Relaxed structures from a DFT study of the Σ13 (431)[-111] symmetric tilt grain boundary in bcc Nb

They can include metastable forms and reference structures, such as a clean host or a free molecule. Learned potentials proposed many of the starting structures, and made any amorphous part.

One form of the boundary (Nb42), relaxed in r2SCAN:
{"group": "P2_1", "cell": {"a": 2.861, "b": 27.384, "c": 9.772, "beta": 95.6}, "sites": [["Nb", "2a", 0.0211, 0.5323, 0.9538], ["Nb", "2a", 0.0282, 0.8121, 0.6609], ["Nb", "2a", 0.0292, 0.8644, 0.159], ["Nb", "2a", 0.0564, 0.695, 0.0736], ["Nb", "2a", 0.0731, 0.145, 0.3914], ["Nb", "2a", 0.1097, 0.9769, 0.5008], ["Nb", "2a", 0.164, 0.4139, 0.3126], ["Nb", "2a", 0.1999, 0.5764, 0.4199], ["Nb", "2a", 0.2103, 0.276, 0.718], ["Nb", "2a", 0.239, 0.1037, 0.8497], ["Nb", "2a", 0.277, 0.7397, 0.5221], ["Nb", "2a", 0.2821, 0.9443, 0.972], ["Nb", "2a", 0.2892, 0.4557, 0.7565], ["Nb", "2a", 0.326, 0.7799, 0.0049], ["Nb", "2a", 0.3338, 0.2197, 0.2085], ["Nb", "2a", 0.3418, 0.6237, 0.8742], ["Nb", "2a", 0.3774, 0.3563, 0.1111], ["Nb", "2a", 0.3911, 0.0503, 0.3165], ["Nb", "2a", 0.4143, 0.8704, 0.4243], ["Nb", "2a", 0.4563, 0.509, 0.2329], ["Nb", "2a", 0.4943, 0.1736, 0.6581]]}

One form of the boundary (Nb40), relaxed in r2SCAN:
{"group": "P2_1", "cell": {"a": 2.861, "b": 26.114, "c": 9.772, "beta": 95.6}, "sites": [["Nb", "2a", 0.0008, 0.3047, 0.5813], ["Nb", "2a", 0.0151, 0.4872, 0.7146], ["Nb", "2a", 0.0425, 0.6597, 0.8192], ["Nb", "2a", 0.081, 0.1165, 0.6229], ["Nb", "2a", 0.123, 0.3623, 0.0725], ["Nb", "2a", 0.1312, 0.9422, 0.745], ["Nb", "2a", 0.174, 0.2215, 0.9812], ["Nb", "2a", 0.186, 0.5374, 0.1785], ["Nb", "2a", 0.2363, 0.7119, 0.291], ["Nb", "2a", 0.2389, 0.7666, 0.7886], ["Nb", "2a", 0.2506, 0.0606, 0.0987], ["Nb", "2a", 0.2724, 0.889, 0.2109], ["Nb", "2a", 0.2836, 0.4147, 0.5235], ["Nb", "2a", 0.3211, 0.5924, 0.6338], ["Nb", "2a", 0.3767, 0.2046, 0.4436], ["Nb", "2a", 0.4029, 0.0167, 0.5502], ["Nb", "2a", 0.4427, 0.4624, 0.9854], ["Nb", "2a", 0.4686, 0.3001, 0.8581], ["Nb", "2a", 0.4889, 0.8446, 0.6567], ["Nb", "2a", 0.489, 0.6296, 0.1037]]}

One form of the boundary (Nb40), relaxed in r2SCAN:
{"group": "P2_1/c", "cell": {"a": 2.861, "b": 26.171, "c": 9.772, "beta": 95.6}, "sites": [["Nb", "4e", 0.0147, 0.0879, 0.0527], ["Nb", "4e", 0.0445, 0.721, 0.8087], ["Nb", "4e", 0.1331, 0.5377, 0.9012], ["Nb", "4e", 0.1905, 0.1337, 0.5183], ["Nb", "4e", 0.2416, 0.6577, 0.2534], ["Nb", "4e", 0.2839, 0.1855, 0.9815], ["Nb", "4e", 0.2908, 0.0132, 0.8662], ["Nb", "4e", 0.3962, 0.6148, 0.7168], ["Nb", "4e", 0.4485, 0.0594, 0.325], ["Nb", "4e", 0.4564, 0.7258, 0.0777]]}

One form of the boundary (Nb42), relaxed in r2SCAN:
{"group": "P2_1", "cell": {"a": 2.861, "b": 27.384, "c": 9.772, "beta": 95.6}, "sites": [["Nb", "2a", 0.0056, 0.032, 0.342], ["Nb", "2a", 0.0432, 0.6966, 0.7673], ["Nb", "2a", 0.0861, 0.3353, 0.5754], ["Nb", "2a", 0.1092, 0.1554, 0.6834], ["Nb", "2a", 0.1222, 0.8493, 0.8891], ["Nb", "2a", 0.1582, 0.5819, 0.1259], ["Nb", "2a", 0.1655, 0.986, 0.7916], ["Nb", "2a", 0.1742, 0.4257, 0.995], ["Nb", "2a", 0.2101, 0.7499, 0.2437], ["Nb", "2a", 0.2185, 0.2613, 0.0277], ["Nb", "2a", 0.2237, 0.4659, 0.4777], ["Nb", "2a", 0.2613, 0.1018, 0.1503], ["Nb", "2a", 0.2895, 0.9296, 0.282], ["Nb", "2a", 0.2997, 0.6292, 0.5802], ["Nb", "2a", 0.3355, 0.7916, 0.6876], ["Nb", "2a", 0.3909, 0.2288, 0.499], ["Nb", "2a", 0.4267, 0.0606, 0.6086], ["Nb", "2a", 0.4437, 0.5106, 0.9264], ["Nb", "2a", 0.4719, 0.3412, 0.8407], ["Nb", "2a", 0.4726, 0.3936, 0.3387], ["Nb", "2a", 0.4784, 0.6733, 0.0464]]}

The cleaved cell (Nb42, net moment 0.7 μB), relaxed in r2SCAN:
42
Lattice="2.8609 0 0 0.9536 9.725 0 0 0 40.3837" pbc="T T F"
Nb 2.077 0.726 7.126
Nb 1.09 7.964 7.619
Nb 1.933 5.419 8.167
Nb 3.007 2.708 8.772
Nb 1.111 0.108 9.544
Nb 2.989 7.193 10.122
Nb 1.054 4.58 10.671
Nb 2.023 2.003 11.442
Nb 1.096 9.088 12.077
Nb 2.062 6.451 12.657
Nb 3.001 3.861 13.334
Nb 1.074 1.251 14.022
Nb 2.977 8.296 14.611
Nb 1.105 5.672 15.268
Nb 2.01 3.126 15.994
Nb 0.081 0.493 16.538
Nb 2.027 7.496 17.165
Nb 2.999 4.902 18.007
Nb 1.028 2.417 18.613
Nb 2.956 9.494 18.941
Nb 1.11 6.713 19.753
Nb 2.059 4.156 20.95
Nb 2.912 1.587 21.118
Nb 1.926 8.682 21.334
Nb 3.41 6.459 22.535
Nb 1.93 0.085 23.425
Nb 0.868 2.788 23.545
Nb 2.564 5.129 24.528
Nb 1.712 7.744 25.081
Nb 2.755 0.761 25.745
Nb 1.754 3.378 26.346
Nb 0.795 5.983 27.129
Nb 2.705 8.556 27.71
Nb 0.833 1.481 28.261
Nb 2.702 4.121 28.966
Nb 1.726 6.706 29.739
Nb 3.668 9.311 30.241
Nb 1.806 2.226 30.825
Nb 0.83 4.821 31.633
Nb 2.606 7.544 32.234
Nb 0.819 0.35 32.746
Nb 2.779 2.832 33.258

The cleaved cell (Nb42, net moment 0.6 μB), relaxed in r2SCAN under constraints:
42
Lattice="2.8609 0 0 0.9536 9.725 0 0 0 40.3837" pbc="T T F"
Nb 1.821 0.988 7.139
Nb 0.829 8.212 7.632
Nb 1.662 5.661 8.153
Nb 2.74 2.956 8.777
Nb 0.849 0.351 9.558
Nb 2.718 7.431 10.118
Nb 0.77 4.812 10.663
Nb 1.76 2.235 11.467
Nb 3.692 9.321 12.09
Nb 1.772 6.69 12.643
Nb 2.689 4.083 13.323
Nb 0.827 1.462 14.073
Nb 2.717 8.501 14.619
Nb 0.789 5.918 15.202
Nb 1.74 3.325 15.985
Nb 2.77 0.716 16.572
Nb 1.71 7.697 17.247
Nb 2.566 5.078 17.795
Nb 0.871 2.743 18.79
Nb 1.933 0.048 18.897
Nb 3.41 6.427 19.778
Nb 1.927 8.644 20.988
Nb 2.929 1.546 21.21
Nb 2.08 4.126 21.374
Nb 1.125 6.685 22.567
Nb 2.981 9.453 23.398
Nb 1.06 2.368 23.711
Nb 3.025 4.87 24.291
Nb 2.037 7.46 25.17
Nb 0.104 0.45 25.809
Nb 2.044 3.078 26.301
Nb 1.13 5.634 27.051
Nb 3.014 8.237 27.748
Nb 1.106 1.185 28.3
Nb 3.011 3.817 28.923
Nb 2.036 6.381 29.725
Nb 1.1 8.996 30.26
Nb 2.097 1.923 30.826
Nb 1.14 4.527 31.614
Nb 2.918 7.23 32.233
Nb 1.117 0.048 32.754
Nb 3.065 2.538 33.244
